Relaxed structures from a DFT study of C on N's site next to interstitial H in AlN (P63mc)

They can include metastable forms, forms that only their symmetry keeps from distorting, and reference structures, such as a clean host or a free molecule. Many lattices were held, and may come from another functional. Learned potentials proposed many of the starting structures, and made any amorphous part.

A supercell with the defect (80 Al, 1 C, 1 H and 79 N atoms), relaxed in r2SCAN:
161
Lattice="-12.4285 0 0 6.2142 -5.3817 9.9579 -1.5536 13.4542 0" pbc="T T T"
Al -12.428 1.794 0.005
Al -9.319 1.792 0.002
Al -6.216 1.796 0.007
Al -3.108 1.798 0.009
Al -4.661 4.487 0.001
Al -10.875 9.861 0.005
Al -7.768 9.862 0.005
Al -1.553 9.862 0.005
Al -12.425 12.557 0.011
Al -9.324 12.556 0.012
Al -6.214 12.557 0
Al -3.108 12.557 0
N -10.872 -0.901 1.908
N -7.769 -0.902 1.909
N -4.66 -0.898 1.901
N -1.554 -0.899 1.901
N -9.318 1.787 1.9
N -6.216 1.793 1.905
N -3.107 1.794 1.906
N 0 1.787 1.902
N -10.874 4.441 1.855
N -7.768 4.484 1.899
N -4.661 4.484 1.901
N -1.553 4.484 1.899
N -9.312 7.17 1.87
N -6.213 7.175 1.897
N -3.108 7.175 1.897
N -0.009 7.17 1.87
N -10.875 9.853 1.909
N -7.766 9.862 1.904
N -4.661 9.866 1.9
N -1.555 9.862 1.904
Al -10.875 6.23 2.383
Al -10.873 0.894 2.492
Al -7.768 0.893 2.494
Al -4.661 0.896 2.49
Al -1.554 0.895 2.49
Al -9.319 3.581 2.484
Al -6.214 3.588 2.491
Al -3.107 3.589 2.491
Al -0.001 3.581 2.485
Al -7.766 6.279 2.49
Al -4.661 6.278 2.488
Al -1.554 6.279 2.489
Al -9.314 8.958 2.49
Al -6.211 8.967 2.491
Al -3.11 8.967 2.491
Al -0.008 8.957 2.49
Al -10.875 11.651 2.497
Al -7.766 11.658 2.49
Al -4.661 11.66 2.49
Al -1.554 11.658 2.49
H -10.874 7.38 4.008
N -9.322 -1.802 4.396
N -6.211 -1.79 4.391
N -3.106 -1.791 4.39
N -0.002 -1.789 4.389
N -7.769 0.896 4.392
N -4.66 0.897 4.391
N -1.553 0.9 4.39
N 1.555 0.897 4.39
N -9.321 3.591 4.385
N -6.213 3.585 4.39
N -3.109 3.586 4.391
N 0 3.592 4.385
N -7.722 6.276 4.393
N -4.66 6.277 4.388
N -1.599 6.277 4.392
C 1.554 6.35 4.373
N -9.305 8.969 4.4
N -6.209 8.972 4.393
N -3.111 8.972 4.393
N -0.017 8.969 4.401
Al -7.769 -0.899 4.978
Al -4.659 -0.894 4.979
Al -1.553 -0.892 4.977
Al 1.554 -0.897 4.98
Al -9.323 1.798 4.978
Al -6.214 1.792 4.978
Al -3.107 1.794 4.977
Al 0.002 1.798 4.976
Al -7.763 4.484 4.979
Al -4.661 4.484 4.979
Al -1.558 4.485 4.979
Al 1.554 4.499 4.968
Al -6.192 7.179 4.986
Al -3.129 7.179 4.986
Al -7.759 9.875 4.981
Al -4.66 9.871 4.981
Al -1.562 9.877 4.983
Al 1.553 9.86 4.99
Al -9.22 7.179 5.05
Al -0.101 7.179 5.05
N -6.21 -3.586 6.881
N -3.106 -3.588 6.88
N -0.004 -3.583 6.884
N 3.107 -3.592 6.889
N -7.77 -0.898 6.876
N -4.659 -0.897 6.879
N -1.552 -0.894 6.875
N 1.553 -0.896 6.88
N -6.215 1.793 6.878
N -3.106 1.795 6.878
N 0.002 1.799 6.875
N 3.106 1.798 6.876
N -7.767 4.488 6.88
N -4.661 4.486 6.878
N -1.554 4.488 6.88
N 1.554 4.492 6.872
N -9.292 7.185 6.929
N -6.207 7.177 6.887
N -3.113 7.177 6.887
N -0.029 7.186 6.929
Al -6.216 -1.793 7.463
Al -3.102 -1.794 7.462
Al -0.001 -1.789 7.471
Al 3.106 -1.793 7.47
Al -7.772 0.897 7.462
Al -4.66 0.897 7.464
Al -1.55 0.899 7.462
Al 1.554 0.9 7.466
Al -6.214 3.588 7.466
Al -3.107 3.589 7.465
Al 0.002 3.593 7.466
Al 3.106 3.593 7.466
Al -7.75 6.274 7.495
Al -4.66 6.277 7.479
Al -1.571 6.274 7.495
Al 1.553 6.288 7.458
Al -6.212 8.971 7.474
Al -3.108 8.971 7.475
Al -0.007 8.981 7.489
Al 3.113 8.98 7.488
N -4.66 -4.486 9.373
N -1.552 -4.488 9.374
N 1.552 -4.479 9.383
N 4.66 -4.48 9.382
N -6.221 -1.799 9.358
N -3.099 -1.8 9.358
N 0.001 -1.793 9.371
N 3.106 -1.793 9.37
N -4.66 0.893 9.365
N -1.547 0.895 9.358
N 1.554 0.898 9.366
N 4.655 0.895 9.358
N -6.214 3.59 9.363
N -3.107 3.59 9.364
N 0.001 3.59 9.366
N 3.107 3.59 9.367
N -7.761 6.275 9.387
N -4.66 6.275 9.378
N -1.56 6.275 9.387
N 1.553 6.281 9.366
Al -4.66 -0.915 9.926
Al -6.222 1.794 9.939
Al -3.099 1.794 9.939
Al -1.553 -0.896 9.956
Al 4.66 -0.896 9.955
Al 0.001 1.795 9.955
Al 3.106 1.795 9.955
Al 1.554 4.488 9.957
